Relaxed structures: amorphous Al36Nb36Ti28 oxide

A learned potential made each cell by melting and quenching, and DFT then relaxed it at 0 K.

A cell of the glass, with its volume free (Al12Nb12O66Ti9), relaxed in r2SCAN+rVV10:
99
Lattice="10.4417 0 0 0 10.4417 0 0 0 10.4417" pbc="T T T"
O 3.459 8.471 0.007
O 1.722 1.298 0.27
O 4.667 2.461 0.39
O 8.219 4.492 0.369
O 0.766 8.748 0.405
O 5.684 7.729 0.649
O 0.464 6.056 0.687
O 8.455 7.356 0.836
O 7.246 10.34 0.936
O 5.712 5.078 1.165
Nb 6.03 1.299 1.312
O 10.338 3.208 1.252
O 2.168 4.33 1.27
O 4.801 10.264 1.614
Al 4.124 8.413 1.684
O 10.352 0.426 1.78
Nb 3.871 5.015 1.916
Nb 7.435 4.543 2.034
Nb 7.217 8.135 1.992
O 7.195 2.691 2.075
Nb 1.17 1.924 2.184
Nb 0.439 5.01 2.303
O 3.682 6.727 2.381
O 2.909 1.637 2.634
O 2.878 9.215 2.786
O 9.104 4.925 2.899
O 7.133 6.505 2.946
O 8.349 9.135 3.028
Al 3.925 0.296 3.094
O 5.372 1.544 3.336
O 1.024 3.475 3.445
O 5.549 8.501 3.37
O 4.25 4.053 3.465
Ti 9.858 10.205 3.5
O 0.927 6.014 3.771
O 0.675 1.221 4.003
O 6.697 4.354 4.041
O 0.406 8.87 4.15
Ti 2.212 8.888 4.542
O 8.835 0.683 4.727
Nb 5.389 2.918 4.669
O 3.95 10.066 4.756
Ti 7.222 5.909 4.93
Al 0.635 2.707 5.106
O 8.907 6.669 5.15
O 6.467 10.393 5.118
Al 10.399 5.728 5.212
Nb 5.579 8.814 5.271
O 9.811 4.035 5.515
O 2.909 7.539 5.469
O 4.081 2.027 5.707
O 6.942 2.524 5.743
O 5.796 6.794 5.692
O 1.955 3.511 5.948
O 1.904 10.123 6.018
Ti 8.045 10.367 6.136
O 7.509 8.527 6.247
Al 3.518 0.422 6.389
O 4.787 4.417 6.356
O 7.403 4.99 6.545
O 0.529 6.805 6.489
O 10.331 1.852 6.606
Nb 8.544 2.962 6.694
Ti 9.258 7.793 6.794
O 9.792 9.547 6.818
O 4.757 9.622 6.982
Al 2.218 7.032 7.077
Al 0.75 0.333 7.213
Nb 3.297 3.516 7.198
Al 5.853 5.565 7.32
O 7.992 1.056 7.576
O 2.506 1.434 7.635
O 2.699 5.446 7.762
O 3.013 8.298 8.047
O 4.684 2.382 8.164
O 8.402 3.504 8.37
O 5.445 7.009 8.43
O 9.052 7.236 8.46
O 1.12 10.078 8.812
Nb 4.784 8.879 8.883
O 6.592 9.523 8.885
O 5.889 4.72 8.981
O 1.193 7.013 9.026
O 2.732 3.503 9.145
O 0.334 4.211 9.211
O 4.168 0.16 9.404
Al 5.69 3.033 9.399
Ti 7.856 0.244 9.471
Ti 3.111 1.619 9.474
Al 1.973 8.612 9.497
Nb 1.858 5.25 9.677
O 9.561 1.446 9.793
O 9.175 9.47 9.818
O 6.906 1.897 9.983
Ti 9.457 3.264 10.014
Al 5.402 6.124 10.053
Ti 9.874 7.634 10.12
O 3.667 5.741 10.344
Al 0.221 0.064 10.383

A cell of the glass, with its volume free (Al12Nb12O68Ti10), relaxed in r2SCAN+rVV10:
102
Lattice="10.7773 0 0 0 10.7773 0 0 0 10.7773" pbc="T T T"
Ti 2.344 0.876 0.201
O 8.816 1.186 0.191
O 9.919 9.178 0.161
O 0.527 0.981 0.32
O 8.774 3.853 0.459
Ti 7.734 5.589 0.59
O 2.41 5.082 0.845
Ti 4.027 6.089 0.815
O 4.315 0.457 0.859
O 5.977 6.32 0.918
O 3.127 7.677 0.863
Al 3.959 9.408 0.947
O 6.526 2.21 1.002
O 0.502 7.22 1.087
O 8.54 7.029 1.239
O 2.268 9.922 1.525
Nb 9.641 2.162 1.729
Ti 9.237 8.575 1.826
O 0.334 3.354 1.905
Ti 2.14 3.601 1.9
Al 1.671 8.255 1.95
O 7.771 9.506 1.949
Nb 5.156 1.694 2.037
O 2.437 1.602 2.277
O 4.179 3.445 2.29
O 7.466 4.951 2.36
O 4.769 8.938 2.475
O 4.373 6.056 2.731
O 10.297 0.743 2.791
Al 6.184 6.108 2.762
O 8.405 2.618 2.926
O 0.399 9.151 2.992
O 5.814 0.391 3.115
Al 6.415 9.511 3.071
Nb 1.365 0.399 3.265
O 2.391 7.547 3.447
O 2.28 4.605 3.479
Al 7.325 3.813 3.747
O 6.41 7.596 3.662
O 9.142 7.867 3.773
Ti 4.137 7.779 3.859
O 5.853 2.757 4.015
Ti 4.326 4.32 3.982
O 6.004 5.101 4.298
Al 10.622 8.409 4.512
O 2.486 10.285 4.484
O 1.159 1.794 4.592
O 7.241 9.629 4.684
Ti 1.84 5.896 4.793
Al 7.738 7.944 4.802
O 8.4 4.002 5.142
O 3.666 6.148 5.258
O 0.608 7.063 5.285
O 4.439 8.738 5.338
O 3.776 3.273 5.391
Al 5.333 2.477 5.73
O 5.248 0.714 5.874
O 1.393 4.571 5.947
O 10.383 9.533 5.853
Al 6.884 10.751 5.929
O 7.92 1.367 5.953
Nb 3.546 10.38 6.176
Nb 1.447 2.72 6.274
O 8.073 7.284 6.368
O 2.667 1.166 6.56
Nb 8.478 2.973 6.632
O 10.401 2.583 6.787
O 6.336 3.336 6.93
Ti 4.335 6.271 7.094
O 2.093 9.411 7.158
O 7.029 9.845 7.382
O 6.115 6.097 7.514
Nb 0.176 9.288 7.599
O 8.915 4.821 7.662
O 3.905 4.661 7.836
O 4.484 9.887 7.836
O 2.085 3.058 8.098
Nb 8 6.574 8.068
O 3.598 7.433 8.114
O 9.957 7.782 8.234
O 10.289 10.679 8.576
Ti 5.685 4.183 8.664
O 8.356 2.501 8.789
Al 3.112 9.081 8.809
Nb 6.148 9.45 8.963
O 7.266 7.887 9.244
O 1.449 5.902 9.337
O 1.357 8.539 9.308
O 5.782 2.643 9.421
Nb 9.415 4.008 9.458
Nb 2.484 4.232 9.484
O 7.156 5.063 9.538
O 2.619 10.689 9.583
O 0.361 3.689 9.752
O 9.369 6.029 9.841
O 6.751 0.071 9.906
Nb 0.257 7.194 10.016
Al 7.225 1.766 10.147
O 4.317 4.965 10.087
O 4.56 8.979 10.096
Al 10.041 0.04 10.328
O 2.68 2.766 10.763

A cell of the glass, with its volume free (Al12Nb12O66Ti9), relaxed in r2SCAN+rVV10:
99
Lattice="10.5819 0 0 0 10.5819 0 0 0 10.5819" pbc="T T T"
O 3.568 7.246 0.02
Al 1.529 0.601 0.173
Ti 3.97 5.335 0.169
O 0.412 6.687 0.452
O 3.248 10.115 0.489
O 3.849 2.184 0.572
O 10.507 3.932 0.619
O 8.996 8.181 0.703
O 5.281 4.333 1.057
O 2.591 4.905 1.192
O 8.652 0.298 1.302
O 5.727 0.72 1.286
O 6.407 6.562 1.468
Nb 0.242 5.364 1.719
O 1.329 1.129 1.799
Nb 4.931 2.558 1.947
Nb 7.197 4.973 1.947
O 6.968 2.908 2.007
Ti 8.387 9.161 1.986
O 6.602 8.966 2.227
Al 8.037 1.583 2.382
O 9.053 5.473 2.399
Al 5.499 7.531 2.611
O 4.23 8.796 2.717
O 3.992 0.893 2.932
O 1.536 6.465 2.906
O 4.139 6.3 2.994
Al 2.249 0.559 3.116
O 9.399 2.388 3.125
O 3.708 3.393 3.12
Al 2.781 5.002 3.069
Ti 5.361 10.257 3.074
O 1.08 4.067 3.305
Ti 2.622 7.9 3.436
O 7.106 0.639 3.58
O 6.406 4.917 3.614
O 9.306 8.91 3.566
O 1.835 9.496 3.568
Nb 0.218 2.603 4.259
O 6.006 7.4 4.31
O 2.059 1.815 4.418
Al 5.101 5.787 4.566
O 5.317 2.297 4.875
O 3.543 4.845 4.909
O 5.069 10.238 4.932
O 10.39 0.641 4.963
O 2.791 7.34 5.097
Nb 3.632 2.933 5.221
Nb 9.648 9.547 5.277
Ti 6.805 1.163 5.441
O 10.162 3.614 5.719
O 7.805 2.518 5.838
Al 6.612 7.471 5.939
O 8.057 10.28 6.039
O 8.328 7.883 6.148
O 0.163 8.317 6.242
O 5.69 5.967 6.29
O 2.052 3.211 6.593
O 2.805 9.165 6.727
Nb 4.317 10.134 6.692
O 3.563 1.304 6.754
Al 8.573 3.761 6.82
O 0.655 5.892 6.787
Ti 2.039 7.303 6.783
O 8.443 5.52 6.935
Al 9.67 6.871 6.868
O 5.863 8.786 6.893
O 4.434 3.667 6.991
O 6.111 0.707 7.172
Al 0.672 4.154 7.192
O 3.34 6.47 7.599
Al 4.698 5.326 7.667
Nb 7.374 9.563 8.016
O 9.781 3.592 8.148
O 7.173 3.789 8.082
O 8.352 0.954 8.159
Nb 3.105 2.759 8.278
Ti 6.89 2.088 8.592
O 9.541 6.876 8.687
O 7.26 7.825 8.719
O 1.409 7.911 8.662
O 4.179 9.669 8.821
O 1.48 3.666 8.858
Nb 7.576 5.826 8.857
O 5.019 2.01 9.025
O 5.722 5.831 9.053
O 9.176 9.516 9.063
O 3.773 4.381 9.22
O 2.589 1.198 9.324
O 6.511 10.399 9.549
Al 10.574 3.181 9.659
Nb 2.777 8.646 9.73
Ti 8.936 0.666 9.931
Ti 10.284 8.031 9.885
O 0.021 1.429 9.983
Nb 4.686 0.522 10.209
O 7.825 2.139 10.178
O 1.034 9.453 10.437
O 7.988 5.129 10.461

A cell of the glass, with its volume free (Al12Nb12O66Ti9), relaxed in r2SCAN+rVV10:
99
Lattice="10.9168 0 0 0 10.9168 0 0 0 10.9168" pbc="T T T"
O 4.856 10.843 0.127
O 1.346 4.715 0.505
Nb 7.081 4.195 0.556
O 0.493 0.088 0.878
O 3.589 8.572 1.018
Nb 10.132 5.082 1.057
Ti 2.841 3.683 1.251
O 8.254 5.559 1.332
Al 1.912 0.879 1.444
Nb 10.01 9.856 1.398
O 8.829 0.347 1.56
O 4.419 2.214 1.567
O 5.767 4.664 1.698
O 7.386 2.569 1.841
O 10.1 3.379 1.955
O 6.104 8.261 2.048
Al 8.999 1.964 2.196
O 1.671 2.448 2.3
O 10.727 6.257 2.257
Nb 4.4 9.693 2.294
O 2.991 10.884 2.38
Al 5.87 1.766 2.476
O 8.947 8.421 2.55
O 3.459 4.588 2.566
O 5.786 0.069 2.709
O 0.351 9.203 2.755
Nb 7.312 7.629 3.181
Ti 5.188 4.81 3.566
O 6.649 5.88 3.67
O 9.796 1.66 3.754
O 5.734 2.895 3.82
Nb 10.696 7.736 3.781
Nb 0.434 2.65 3.87
O 3.988 8.879 3.923
O 9.046 6.454 4.226
O 1.477 7.163 4.242
O 4.183 6.139 4.458
Al 3.127 7.531 4.545
O 0.137 4.242 4.723
O 6.885 8.705 4.672
O 1.364 1.685 5.118
O 10.241 8.576 5.34
O 7.97 3.625 5.44
O 6.983 0.741 5.484
Nb 6.408 2.506 5.65
O 5.424 4.443 5.629
Nb 8.662 5.425 5.743
O 4.422 1.919 5.89
Ti 6.785 9.871 6.049
O 2.498 4.818 6.056
O 3.411 7.51 6.334
Nb 4.165 5.567 6.444
O 2.354 10.112 6.4
O 10.286 5.995 6.547
O 7.342 6.468 6.467
O 10.557 0.064 6.629
Ti 0.727 4.773 6.622
Ti 1.297 0.597 6.681
Al 9.918 9.376 6.847
O 8.177 9.501 6.994
Al 3.584 9.087 7.056
O 10.695 3.36 7.204
O 5.244 9.69 7.183
Ti 4.024 2.309 7.531
O 6.201 2.512 7.577
O 2.182 1.986 7.824
O 4.035 4.115 7.953
O 8.404 4.719 7.982
O 5.19 6.209 8.001
Ti 7.156 6.039 8.334
O 10.684 8.526 8.258
O 1.289 5.355 8.373
O 8.661 1.805 8.552
Nb 9.638 3.284 8.823
O 3.139 9.079 8.796
O 4.463 1.04 8.855
Al 6.969 1.636 8.914
O 1.085 10.883 8.856
Al 1.276 9.19 9.037
O 8.094 7.304 9.072
O 6.955 10.802 9.134
Al 1.472 1.542 9.431
Al 4.55 5.027 9.425
Nb 5.308 10.061 9.352
Al 9.716 7.683 9.553
O 0.198 2.659 9.767
O 6.304 5.059 9.903
O 5.286 8.336 9.897
Ti 1.466 5.975 10.003
O 3.405 6.216 10.063
O 1.555 7.881 10.206
O 10.418 6.186 10.271
Al 3.508 7.963 10.314
O 6.324 2.414 10.371
O 3.907 3.709 10.525
O 8.878 3.88 10.535
Ti 4.532 1.817 10.709
O 2.529 1.582 10.842
O 9.726 8.92 10.77

A cell of the glass, with its volume free (Al12Nb12O68Ti10), relaxed in r2SCAN+rVV10:
102
Lattice="10.9323 0 0 0 10.9323 0 0 0 10.9323" pbc="T T T"
O 6.539 5.63 0.042
Al 10.197 3.759 0.106
O 3.868 6.175 0.099
O 8.597 2.871 0.35
O 9.525 5.489 0.36
Ti 10.711 6.946 0.736
O 1.631 6.567 0.83
O 3.415 3.325 1.015
O 7.253 7.78 1.151
O 3.03 9.066 1.182
O 0.238 9.164 1.198
O 4.232 0.631 1.52
O 6.981 1.528 1.536
O 10.558 2.908 1.681
Al 3.219 6.942 1.698
Al 8.882 2.117 2.02
O 1.641 0.504 2.242
O 9.289 0.366 2.365
O 10.406 6.964 2.473
Nb 1.657 9.605 2.51
O 5.642 3.863 2.639
Nb 5.771 0.706 2.7
Ti 3.753 3.746 2.656
O 4.692 7.48 2.739
Nb 6.517 7.961 2.739
O 6.11 9.844 2.712
O 3.265 5.453 2.83
Al 0.547 3.175 3.111
O 2.08 7.656 3.144
O 2.208 2.865 3.416
O 8.346 3.327 3.361
O 7.102 6.309 3.686
Ti 9.441 10.041 3.663
Al 2.556 1.104 3.753
O 10.883 4.706 3.833
Ti 6.837 4.379 3.865
O 8.119 8.57 3.937
O 4.294 1.676 3.96
Ti 0.482 6.509 3.997
O 0.315 9.466 3.995
O 2.862 10.214 4.007
O 6.701 1.126 4.255
O 10.533 2.268 4.293
Ti 3.357 6.914 4.585
Al 9.547 3.807 4.684
O 9.351 0.078 5.061
O 1.888 6.084 5.143
Ti 8.342 6.925 5.087
O 10.148 7.154 5.1
O 1.491 0.861 5.199
Al 5.533 2.013 5.226
O 6.021 3.677 5.26
O 8.436 5.081 5.337
O 4.715 6.148 5.463
Ti 1.766 9.888 5.64
O 3.209 8.423 5.717
Nb 10.61 1.3 6.06
O 9.874 3.221 6.357
O 7.054 7.31 6.454
O 5.66 1.348 6.8
O 0.196 10.402 6.754
Al 5.498 6.568 6.932
O 1.24 8.148 6.964
O 2.614 10.393 7.22
O 8.99 1.044 7.271
O 10.507 5.659 7.281
O 9.215 8.207 7.388
O 0.744 1.632 7.702
O 4.939 8.094 7.694
Al 7.527 8.492 7.706
Nb 7.249 1.302 7.774
Nb 9.17 4.284 7.846
O 7.553 3.2 7.921
Nb 10.781 7.386 7.915
Nb 3.136 8.424 7.853
O 7.093 10.158 7.959
O 5.525 5.466 8.283
Ti 1.082 0.005 8.397
O 2.765 6.762 8.624
O 8.344 5.844 8.771
O 0.012 9.29 9.057
O 9.995 3.588 9.235
O 7.173 8.164 9.43
O 2.724 9.505 9.446
O 3.214 4.211 9.452
O 6.893 1.042 9.642
O 0.426 6.599 9.628
Al 6.924 10.047 9.764
Nb 5.005 4.926 9.959
O 0.209 0.55 10.129
O 2.833 1.219 10.121
Ti 2.062 5.733 10.093
O 5.684 3.267 10.346
Nb 7.981 6.65 10.42
O 5.279 10.035 10.404
Al 2.498 2.924 10.499
O 1.085 4.035 10.682
O 9.464 7.955 10.718
Nb 10.201 9.98 10.659
O 8.401 10.31 10.693
Al 7.02 2.3 10.856
Nb 3.62 10.559 10.907

A cell of the glass, with its volume free (Al12Nb12O66Ti9), relaxed in r2SCAN+rVV10:
99
Lattice="10.7808 0 0 0 10.7808 0 0 0 10.7808" pbc="T T T"
O 3.914 10.375 0.044
Al 0.049 4.876 0.099
O 6.346 4.425 0.174
O 10.681 6.664 0.237
O 7.781 6.722 0.717
Nb 8.341 2.048 0.8
O 10.167 2.242 0.876
O 5.471 8.334 0.923
O 5.197 2.101 1.137
O 2.24 1.406 1.167
O 9.662 8.956 1.174
O 1.089 4.231 1.399
Al 9.364 7.216 1.444
O 8.157 0.427 1.58
Nb 3.932 0.764 1.594
Al 0.951 2.452 1.614
O 3.807 4.552 1.723
Nb 5.523 3.984 1.882
Ti 6.505 7.417 2.072
O 7.726 3.156 2.167
Al 2.288 4.982 2.523
O 6.184 5.678 2.63
O 9.8 5.91 2.633
O 4.557 10.121 2.663
O 8.051 8.035 2.755
Nb 9.212 9.772 2.787
O 1.843 6.62 2.94
O 10.282 0.531 3.225
O 1.147 2.491 3.344
O 3.768 1.583 3.526
O 5.776 3.166 3.632
O 10.61 8.679 3.587
O 5.62 7.84 3.94
Al 7.581 3.156 4.014
O 2.575 9.241 4.015
O 2.685 4.287 4.147
O 9.422 3.187 4.196
Nb 9.603 5.267 4.348
Nb 1.414 7.869 4.254
O 8.061 10.068 4.353
Ti 10.603 1.766 4.461
Al 2.594 2.506 4.48
Nb 4.544 9.344 4.506
Al 5.24 1.777 4.691
O 7.681 4.81 4.673
Ti 6.34 6.203 4.886
O 5.458 0.05 5.098
O 7.146 1.859 5.155
O 4.948 5.254 5.241
O 9.054 6.887 5.178
O 0.35 5.185 5.358
Al 3.243 5.233 5.541
O 1.4 1.679 5.586
O 2.582 6.855 5.573
Ti 7.974 0.301 5.833
O 4.038 2.485 5.859
O 9.71 0.952 6.026
O 0.471 8.109 6.06
O 3.919 8.922 6.211
O 6.752 6.867 6.437
Nb 9.686 7.62 6.837
O 2.533 4.315 6.93
O 8.553 9.135 6.916
O 10.602 3.156 7.227
Al 3.109 7.67 7.176
O 7.177 0.228 7.527
Nb 0.59 1.29 7.452
O 4.291 6.365 7.54
Ti 3.651 2.855 7.648
Nb 0.625 4.758 7.565
O 9.876 5.856 7.643
O 0.608 10.241 7.606
O 2.361 1.759 8.121
Al 6.042 6.687 8.053
O 1.842 6.617 8.168
O 5.732 8.534 8.273
O 5.319 2.201 8.379
O 6.706 4.954 8.543
Ti 7.511 9.195 8.521
O 10.524 8.158 8.7
Al 6.48 0.999 8.908
O 7.791 7.274 8.871
O 3.166 8.419 8.973
O 10.55 1.185 9.154
O 4.106 4.11 9.197
Ti 3.598 5.9 9.292
Ti 10.542 10.084 9.331
Al 5.886 3.617 9.401
O 0.882 4.474 9.384
O 8.756 9.979 9.6
O 5.136 6.703 9.827
Nb 1.242 7.635 9.85
O 6.218 10.287 9.775
O 7.309 2.211 9.901
Ti 7.778 5.64 9.996
Nb 4.798 8.907 10.005
O 1.1 9.391 10.448
O 9.122 4.552 10.468
O 2.512 6.454 10.702
